Relaxed structures from a DFT study of a C dangling bond (backed by three Si) near the interface of SiO2 on the polar faces of 4H-SiC (model 2)

They can include metastable forms and reference structures, such as a clean host or a free molecule. Learned potentials proposed many of the starting structures, and made any amorphous part.

A periodic cell (C182H15O124Si238, charge +1), relaxed in HSE06:
559
Lattice="10.6704 11.089 0 -11.524 11.089 0 -0.5752 0.4311 25.8088" pbc="T T T"
C 2.788 5.808 0.731
C -4.025 10.174 0.671
C 7.069 10.178 0.669
C -6.978 10.983 0.687
C 4.117 10.985 0.691
C -9.935 11.71 0.683
C 1.159 11.713 0.69
C -1.844 12.408 0.668
C 9.245 12.405 0.67
C -7.838 13.958 0.708
C 3.259 13.96 0.714
C -2.706 15.35 0.741
C -5.705 16.161 0.702
C 5.392 16.158 0.703
C 2.364 16.892 0.73
C -2.287 4.26 0.751
C -0.192 6.514 0.793
C -3.144 7.256 0.785
C -6.136 7.996 0.765
C 4.958 8 0.761
C 1.957 8.74 0.786
C -0.998 9.477 0.784
C -4.84 13.153 0.776
C 6.255 13.154 0.781
C 0.274 14.653 0.816
C -0.614 17.598 0.782
C -3.569 18.344 0.779
C 1.534 19.827 0.781
C -1.427 20.564 0.785
C 0.693 3.557 1.142
Si -7.417 9.229 1.319
Si 3.678 9.234 1.322
Si -2.293 10.701 1.304
Si 8.797 10.686 1.306
Si -8.254 12.221 1.347
Si 2.837 12.227 1.348
Si -6.113 14.406 1.327
Si 4.968 14.405 1.332
Si 0.279 21.067 1.348
Si 0.262 1.757 1.352
Si 2.463 4.095 1.399
Si -0.647 4.829 1.439
Si -3.566 5.533 1.36
Si 4.519 6.296 1.352
Si 1.523 7.034 1.397
Si -1.455 7.77 1.391
Si -4.439 8.467 1.377
Si 6.661 8.464 1.372
Si 0.705 9.996 1.351
Si -5.27 11.44 1.356
Si 5.821 11.44 1.36
Si -0.146 12.916 1.354
Si -3.128 13.632 1.353
Si 7.956 13.63 1.362
Si 1.973 15.165 1.389
Si -1.018 15.87 1.411
Si -3.976 16.614 1.35
Si 4.08 17.378 1.351
Si 1.097 18.112 1.39
Si -1.873 18.842 1.385
C 4.527 6.277 3.243
C -7.415 9.25 3.224
C 3.682 9.251 3.226
C -10.401 9.991 3.24
C 0.695 9.992 3.244
C -2.31 10.709 3.213
C 8.786 10.708 3.213
C -5.278 11.442 3.242
C 5.817 11.441 3.245
C -8.257 12.202 3.236
C 2.836 12.204 3.239
C -0.157 12.922 3.245
C -3.136 13.655 3.243
C 7.955 13.655 3.248
C -6.128 14.419 3.224
C 4.967 14.419 3.229
C -3.999 16.615 3.244
C 4.099 17.364 3.244
C 0.271 1.843 3.261
C 2.399 4.065 3.29
C -0.591 4.797 3.318
C -3.575 5.528 3.25
C 1.542 7.025 3.274
C -1.443 7.759 3.272
C -4.429 8.489 3.261
C 6.669 8.489 3.257
C 1.976 15.153 3.268
C -1.016 15.883 3.284
C 1.115 18.11 3.269
C -1.867 18.844 3.268
Si 0.693 3.565 3.915
Si -2.318 4.289 3.893
Si 2.83 5.806 3.892
Si -0.159 6.547 3.904
Si -3.15 7.259 3.883
Si -6.143 8.004 3.863
Si 4.956 8.01 3.864
Si 1.974 8.766 3.87
Si -1.014 9.494 3.865
Si -4.001 10.214 3.87
Si 7.091 10.212 3.87
Si -6.981 10.958 3.867
Si 4.107 10.966 3.869
Si -9.955 11.692 3.878
Si 1.126 11.706 3.878
Si -1.864 12.426 3.866
Si 9.213 12.422 3.869
Si -4.847 13.174 3.86
Si 6.236 13.174 3.864
Si -7.819 13.914 3.881
Si 3.261 13.926 3.878
Si 0.268 14.649 3.89
Si -2.723 15.38 3.882
Si -5.707 16.136 3.869
Si 5.381 16.135 3.872
Si 2.397 16.875 3.887
Si -0.588 17.613 3.893
Si -3.573 18.344 3.877
Si 1.548 19.841 3.867
Si -1.441 20.574 3.863
C -6.145 8 5.745
C 4.953 8.001 5.744
C -1.009 9.489 5.748
C -3.999 10.225 5.748
C 7.098 10.224 5.747
C -6.992 10.967 5.749
C -1.86 12.435 5.749
C 9.24 12.436 5.749
C -4.858 13.183 5.745
C 6.238 13.183 5.748
C 1.545 19.839 5.75
C -1.436 20.577 5.745
C 0.696 3.564 5.784
C -2.297 4.295 5.768
C 2.825 5.779 5.766
C -0.155 6.523 5.774
C -3.146 7.254 5.758
C 1.972 8.751 5.752
C 4.105 10.967 5.752
C -9.974 11.707 5.761
C 1.124 11.705 5.764
C -7.839 13.921 5.765
C 3.258 13.92 5.766
C 0.269 14.652 5.774
C -2.723 15.383 5.762
C -5.712 16.13 5.751
C 5.384 16.13 5.754
C 2.398 16.869 5.764
C -0.581 17.611 5.768
C -3.572 18.342 5.754
Si 1.981 2.335 6.411
Si -1.014 3.069 6.407
Si 4.111 4.557 6.404
Si 1.123 5.293 6.416
Si -1.86 6.02 6.389
Si -4.861 6.765 6.376
Si 6.239 6.765 6.374
Si 3.242 7.513 6.378
Si 0.267 8.258 6.394
Si -2.715 8.99 6.37
Si 8.383 8.986 6.367
Si -5.712 9.727 6.368
Si 5.383 9.729 6.368
Si -8.694 10.467 6.393
Si 2.401 10.473 6.396
Si -0.585 11.209 6.396
Si 10.512 11.204 6.395
Si -3.569 11.958 6.372
Si 7.523 11.956 6.372
Si -6.554 12.685 6.395
Si 4.536 12.688 6.397
Si 1.551 13.426 6.407
Si -1.438 14.158 6.401
Si -4.43 14.903 6.397
Si 6.66 14.903 6.401
Si 3.679 15.645 6.404
Si 0.696 16.378 6.409
Si -2.284 17.106 6.383
Si 2.813 18.596 6.377
Si -0.16 19.339 6.39
C -2.714 8.988 8.245
C -5.715 9.725 8.246
C 5.383 9.725 8.247
C -3.567 11.974 8.249
C 7.531 11.973 8.249
C -3.14 20.076 8.243
C -1.009 3.071 8.298
C -4.005 3.82 8.296
C 1.125 5.29 8.307
C -1.844 6.008 8.262
C -4.858 6.761 8.256
C 3.227 7.501 8.253
C 0.265 8.249 8.284
C -8.699 10.471 8.285
C 2.399 10.47 8.288
C -11.685 11.207 8.287
C -0.588 11.207 8.289
C -6.557 12.689 8.289
C 4.54 12.689 8.292
C -9.545 13.425 8.301
C 1.552 13.426 8.3
C -1.435 14.161 8.295
C -4.431 14.908 8.293
C -7.419 15.646 8.297
C 3.678 15.646 8.299
C 0.698 16.377 8.304
C -2.271 17.097 8.259
C -5.284 17.85 8.254
C 2.8 18.591 8.252
C -0.162 19.338 8.282
Si -3.125 7.242 8.833
Si -6.167 7.986 8.839
Si 4.932 7.986 8.839
Si -3.995 10.246 8.823
Si 7.103 10.245 8.822
Si -3.55 18.329 8.831
Si -1.44 1.351 8.921
Si 0.697 3.566 8.934
Si -2.293 4.301 8.925
Si -5.289 5.051 8.926
Si 2.827 5.79 8.936
Si -0.154 6.525 8.925
Si -9.126 8.741 8.907
Si 1.972 8.743 8.909
Si -1.018 9.478 8.905
Si -6.983 10.956 8.899
Si 4.113 10.956 8.901
Si -9.981 11.7 8.922
Si 1.116 11.702 8.923
Si -1.867 12.442 8.919
Si -4.847 13.185 8.92
Si 6.248 13.184 8.921
Si -7.836 13.921 8.928
Si 3.259 13.921 8.928
Si 0.27 14.655 8.933
Si -2.718 15.389 8.921
Si -5.713 16.139 8.924
Si 2.398 16.878 8.934
Si -0.58 17.612 8.922
Si -1.444 20.565 8.903
C -3.115 7.231 10.674
C -6.178 7.973 10.686
C 4.92 7.973 10.686
C -3.99 10.253 10.662
C 7.108 10.253 10.662
C -3.542 18.32 10.672
C -1.441 1.348 10.815
C 0.694 3.571 10.824
C -2.298 4.303 10.817
C -5.292 5.047 10.826
C 2.825 5.795 10.839
C -0.152 6.529 10.822
C -9.118 8.747 10.793
C 1.98 8.746 10.794
C -1.016 9.472 10.794
C -6.978 10.953 10.782
C 4.12 10.953 10.784
C -9.986 11.704 10.811
C 1.112 11.704 10.812
C -1.868 12.438 10.815
C -4.843 13.18 10.818
C 6.255 13.18 10.82
C -7.838 13.922 10.815
C 3.26 13.922 10.816
C 0.268 14.66 10.824
C -2.724 15.393 10.816
C -5.719 16.136 10.825
C 2.398 16.884 10.839
C -0.579 17.618 10.82
C -1.443 20.561 10.792
Si -4.43 8.488 11.096
Si 6.668 8.488 11.095
Si -3.579 5.563 11.414
Si -1.463 7.746 11.419
Si -7.393 9.215 11.401
Si 3.705 9.216 11.402
Si -10.4 9.967 11.429
Si 0.697 9.968 11.43
Si -2.315 10.698 11.398
Si 8.783 10.697 11.399
Si -5.255 11.434 11.398
Si 5.842 11.433 11.399
Si -8.265 12.185 11.416
Si 2.832 12.186 11.418
Si -1.02 15.894 11.45
Si -4.005 16.651 11.413
Si -1.889 18.834 11.418
Si 0.257 1.853 11.466
Si -2.71 2.579 11.479
Si 2.403 4.066 11.466
Si -0.593 4.805 11.451
Si -6.564 6.291 11.47
Si 4.534 6.291 11.469
Si 1.553 7.045 11.476
Si -0.17 12.943 11.466
Si -3.136 13.668 11.478
Si -6.128 14.4 11.467
Si 4.968 14.4 11.469
Si 1.976 15.155 11.467
Si 1.126 18.134 11.475
C -4.434 8.478 12.818
C 6.663 8.478 12.817
C -0.606 4.82 13.337
C -3.595 5.598 13.307
C -1.496 7.745 13.348
C -7.344 9.208 13.301
C 3.754 9.208 13.303
C -10.397 9.965 13.321
C 0.7 9.966 13.322
C -2.337 10.662 13.291
C 8.761 10.662 13.291
C -5.226 11.402 13.302
C 5.871 11.401 13.303
C -8.255 12.17 13.294
C 2.842 12.171 13.297
C -1.033 15.909 13.337
C -4.022 16.687 13.306
C -1.923 18.834 13.346
C 0.242 1.864 13.385
C -2.697 2.581 13.415
C 2.407 4.069 13.363
C -6.554 6.302 13.45
C 4.543 6.302 13.448
C 1.551 7.085 13.394
C -0.185 12.953 13.386
C -3.125 13.671 13.415
C -6.122 14.377 13.387
C 4.976 14.377 13.39
C 1.981 15.158 13.365
C 1.123 18.174 13.393
Si -3.325 7.43 13.834
Si -4.055 9.971 13.815
Si 7.042 9.971 13.815
Si -6.935 10.942 13.836
Si 4.162 10.942 13.838
Si -3.752 18.518 13.833
Si -5.895 8.067 13.856
Si 5.202 8.067 13.856
Si -1.027 9.458 13.869
Si -9.981 11.702 13.907
Si 1.116 11.703 13.909
Si -7.853 13.881 13.949
Si -1.454 20.547 13.87
Si 0.677 3.61 13.989
Si -2.323 4.372 13.958
Si -5.26 5.042 13.954
Si 2.796 5.813 14.029
Si -0.183 6.549 13.953
Si -9.048 8.83 14.006
Si 2.05 8.831 14.008
Si -1.879 12.351 13.995
Si 9.219 12.35 13.996
Si -4.824 13.111 13.978
Si 6.274 13.11 13.98
Si 3.244 13.882 13.952
Si 0.249 14.699 13.991
Si -2.75 15.461 13.958
Si -5.687 16.13 13.953
Si 2.368 16.902 14.03
Si -0.61 17.638 13.952
C -4.419 8.504 15.128
C 6.679 8.503 15.127
H -10.008 11.699 15.373
H 1.088 11.699 15.375
O -1.124 9.438 15.5
O -6.835 10.876 15.463
O 4.264 10.874 15.465
O -1.55 20.527 15.5
O 0.683 3.879 15.63
O -2.485 4.531 15.596
O -5.084 5.052 15.587
O -0.057 6.419 15.588
O -8.858 9.216 15.64
O 2.24 9.217 15.642
O -1.809 12.001 15.622
O 9.293 12 15.623
O -4.759 12.97 15.605
O 6.346 12.968 15.607
O -7.935 13.747 15.571
O 3.166 13.749 15.576
O 0.254 14.969 15.631
O -2.912 15.622 15.595
O -5.512 16.136 15.586
O -0.486 17.51 15.587
O 2.496 5.759 15.668
O 2.066 16.85 15.669
H -4.402 8.516 16.212
H 6.696 8.515 16.211
Si 1.004 5.369 16.252
Si 0.574 16.46 16.253
Si -3.78 4.83 16.53
Si -7.909 10.251 16.496
Si 3.188 10.252 16.499
Si -1.506 10.638 16.487
Si 9.594 10.637 16.489
Si -4.208 15.918 16.53
Si -7.951 13.103 17.043
Si 3.153 13.103 17.047
O -8.591 11.593 17.14
O 2.507 11.596 17.14
Si -4.934 13.208 17.192
Si 6.171 13.207 17.194
O -2.768 10.224 17.436
O 8.33 10.225 17.437
O -3.564 6.076 17.512
O -0.254 10.821 17.483
O -4.486 14.708 17.535
O 6.606 14.71 17.535
O -3.998 17.167 17.51
O -0.678 21.906 17.487
O -7.052 9.519 17.643
O 4.043 9.523 17.649
O -6.458 12.983 17.619
O 4.648 12.971 17.617
O 0.835 5.479 17.851
O 0.401 16.57 17.851
O -8.744 14.147 17.991
O 2.369 14.15 18.001
O -4.02 12.319 18.142
O 7.098 12.33 18.145
O -5.287 7.714 18.47
O 5.803 7.715 18.475
Si -3.172 11.114 18.737
Si 7.93 11.113 18.741
Si -6.589 8.574 18.846
O 0.753 1.817 18.898
Si -4.182 6.624 18.892
Si 4.504 8.579 18.854
O 0.329 12.916 18.879
Si -4.609 17.719 18.891
Si -11.354 11.449 18.963
Si -0.264 11.465 18.954
O -7.789 7.546 19.089
O 3.297 7.559 19.101
Si -9.577 13.852 19.342
Si 1.52 13.858 19.343
Si 0.566 5.402 19.448
O 9.305 11.546 19.467
O -1.799 11.568 19.454
Si 0.137 16.496 19.45
O -2.984 7.419 19.598
O -3.407 18.515 19.588
O -4.752 5.48 19.918
O -0.963 5.751 19.875
O -0.504 8.34 19.934
O -4.028 10.402 19.894
O 7.06 10.411 19.894
O -5.174 16.576 19.922
O -1.391 16.844 19.885
O -0.925 19.427 19.941
O 1.128 3.994 19.964
O -10.431 10.626 20.008
O 0.649 10.64 20.006
O 0.698 15.087 19.963
O -6.323 9.355 20.243
O 3.797 5.255 20.317
O 1.425 6.436 20.339
Si -1.581 7.19 20.317
O 4.773 9.353 20.254
O 3.369 16.337 20.328
O 1.003 17.53 20.333
Si -2.011 18.285 20.321
Si 3.002 6.653 20.386
O -6.187 11.903 20.404
O 4.889 11.904 20.384
O -8.578 13.198 20.422
O 2.504 13.2 20.434
Si 2.581 17.739 20.38
Si -5.38 10.56 20.756
Si 5.706 10.572 20.753
Si 0.182 9.425 20.928
Si -6.285 15.933 20.917
Si 4.813 15.925 20.921
Si -0.234 20.506 20.938
Si 3.927 12.947 21.137
Si -7.158 12.953 21.134
O -6.295 14.329 21.11
O 4.797 14.32 21.116
O -7.603 7.398 21.723
O 3.479 7.389 21.739
O 1.398 8.874 21.813
O 0.969 19.947 21.837
O -1.905 7.416 21.898
O -2.349 18.524 21.897
O -0.966 9.871 21.986
O -1.385 20.97 21.984
O -5.035 10.579 22.346
O 6.042 10.62 22.345
O -5.689 5.421 22.432
O -6.138 16.522 22.428
O -7.533 12.306 22.581
O 3.563 12.281 22.577
Si -8.397 8.42 22.664
Si 2.676 8.418 22.666
Si -1.738 8.738 22.824
Si -2.179 19.848 22.819
O -7.561 9.727 23.105
O 3.525 9.704 23.137
O -3.071 9.366 23.446
O 8.011 9.407 23.416
Si -4.08 10.615 23.647
Si 7.004 10.648 23.639
Si -7.998 11.187 23.636
Si 3.091 11.177 23.646
O -3.365 12.063 23.783
O 7.719 12.101 23.783
O -9.613 11.078 23.878
O 1.479 11.067 23.888
Si -6.018 15.8 23.858
Si 5.089 15.783 23.86
O -4.07 4.162 23.99
O 2.348 7.621 24.035
O -4.51 15.283 23.984
O -0.423 1.148 24.102
O 2.709 4.945 24.075
O -0.838 8.266 24.09
O -0.843 12.245 24.102
O 1.473 13.588 24.148
O -6.943 14.469 24.06
O 4.155 14.462 24.061
O 2.281 16.031 24.084
O 2.012 18.724 24.051
O -1.308 19.388 24.104
O -2.164 6.017 24.241
O -9.644 13.603 24.157
O -2.174 14.455 24.217
O -2.563 17.092 24.228
O -1.698 3.388 24.271
O 0.414 5.923 24.328
O 0.022 17.113 24.252
Si -1.811 1.805 24.608
Si -10.433 12.257 24.628
Si 0.667 12.257 24.64
Si -2.24 12.885 24.608
Si -2.709 4.578 24.716
Si 1.965 6.211 24.702
Si -8.452 14.566 24.664
Si 2.646 14.563 24.676
Si -3.136 15.665 24.708
Si 1.563 17.32 24.701
Si -0.854 6.807 24.771
Si -1.272 17.915 24.761
O -5.851 5.756 25.074
O -4.84 10.372 25.059
O 6.258 10.391 25.056
O -7.382 11.631 25.071
O 3.717 11.627 25.074
O -6.304 16.856 25.074
H -3.737 7.71 25.499
H -6.677 8.417 25.48
H 4.417 8.423 25.475
H 1.348 9.155 25.502
H -1.547 9.858 25.502
H -5.417 13.535 25.493
H 5.674 13.535 25.498
H -0.306 15.107 25.531
H -4.159 18.798 25.492
H 0.926 20.24 25.497
H -1.977 20.942 25.503
